Relaxed surfaces of PbLa3Sb4S8Se4 (P1)

Miller indices refer to the conventional cell with roughly a = 8.2 Å, b = 4.2 Å, c = 14.7 Å, alpha = 90.0°, beta = 84.5°, gamma = 90.0°. A slab's termination, or an adsorbate's site, needn't be the most stable one. Unless it was free, the lattice is the bulk crystal's, which may come from another functional.

A (001) slab (3 La, 1 Pb, 8 S, 4 Sb and 4 Se atoms), relaxed in r2SCAN+rVV10 with the first 7 atoms held:
20
Lattice="4.1571 0 0 0.0089 8.1622 0 0 0 28.8059" pbc="T T F"
S 2.108 3.974 12.672
La 2.012 7.019 12.872
S 0.005 1.204 13.648
S 4.106 5.387 14.636
La 2.049 3.143 15.378
Se 2.046 0.021 15.944
Sb 4.099 6.596 16.847
S 2.048 6.524 7.705
Se 4.132 3.182 7.854
La 4.126 8.129 8.994
Sb 2.064 4.499 9.066
S 2.043 0.932 10.673
S 4.114 6.196 10.969
Sb 0.092 2.716 11.707
S 4.126 2.571 17.404
S 2.046 5.124 17.571
Sb 2.025 1.031 18.866
Se 4.122 7.588 19.647
Pb 4.108 4.165 19.705
Se 2.032 2.572 20.959

A (101) slab (6 La, 2 Pb, 16 S, 8 Sb and 8 Se atoms), relaxed in r2SCAN+rVV10 with the first 19 atoms held:
40
Lattice="4.1571 0 0 -0.0112 16.1482 0 0 0 30.685" pbc="T T F"
S 4.097 1.785 12.359
La 4.115 8.418 12.529
Se 2.003 11.014 12.505
La 2.003 4.069 13.106
S 2.028 15.123 13.369
Pb 4.081 12.774 13.678
S 2.006 6.952 14.055
Sb 4.09 0.279 14.379
Se 0.036 10.191 15.239
Se 2.046 1.761 15.446
S 0.005 4.341 15.563
Sb 0.25 6.749 16.029
Se 4.104 14.41 16.469
Sb 2.247 9.62 17.003
Sb 2.002 15.836 17.589
S 2.108 6.384 17.674
S 2.074 11.834 17.921
La 2.049 3.577 18.047
S 4.13 1.51 18.422
Se 4.091 5.94 7.954
Sb 4.099 2.588 8.188
S 4.104 0.206 8.625
Se 4.084 10.51 9.383
S 2.02 2.861 9.695
Sb 2.022 5.925 9.672
Sb 1.997 12.042 10.067
S 2.025 8.189 10.534
La 2.017 16.13 10.665
S 4.1 14.094 11.107
S 4.076 5.431 11.777
S 4.118 8.98 18.894
S 4.073 5.337 19.874
La 4.13 11.632 20.025
Se 2.046 14.619 19.974
La 2.016 7.649 20.355
S 2.044 2.679 20.913
Pb 3.994 0.651 20.976
S 2.046 10.345 21.406
Sb 3.731 4.396 22.12
Se 1.929 6.106 22.917

A (001) slab with OH added as an adsorbate (1 H, 6 La, 1 O, 2 Pb, 16 S, 8 Sb and 8 Se atoms), relaxed in RPBE with the first 32 atoms held:
42
Lattice="8.4245 0 0 -0.028 8.493 0 0 0 30.2198" pbc="T T F"
Se 4.101 8.157 6.597
Se 8.313 8.157 6.597
Sb 2.113 1.317 7.45
Sb 6.325 1.317 7.45
S 1.979 5.65 8.349
S 6.191 5.65 8.349
S 4.076 2.932 8.698
S 8.289 2.932 8.698
Sb 4.112 7.001 9.148
Sb 8.325 7.001 9.148
Se 2.012 0.386 9.98
Se 6.225 0.386 9.98
La 1.968 3.656 10.454
La 6.18 3.656 10.454
S 4.08 5.571 11.462
S 8.292 5.571 11.462
S 0.03 0.098 12.879
S 4.242 0.098 12.879
S 2.135 3.301 13.335
S 6.348 3.301 13.335
La 2.044 6.654 13.702
La 6.256 6.654 13.702
Sb 0.324 1.917 14.492
Sb 4.536 1.917 14.492
S 4.118 5.809 15.591
S 8.33 5.809 15.591
S 2.025 0.289 15.86
S 6.237 0.289 15.86
Sb 2.207 4.176 17.025
Sb 6.419 4.176 17.025
La 4.14 7.858 17.739
La 8.353 7.858 17.739
Se 0.015 2.696 18.132
Se 4.225 2.684 18.169
S 2.07 5.953 18.679
S 6.283 5.966 18.681
Se 6.235 0.38 19.755
Se 1.962 0.257 20.325
H 2.033 4.453 20.767
Pb 3.883 2.234 21.023
Pb 0.107 2.298 21
O 2.022 3.654 21.331
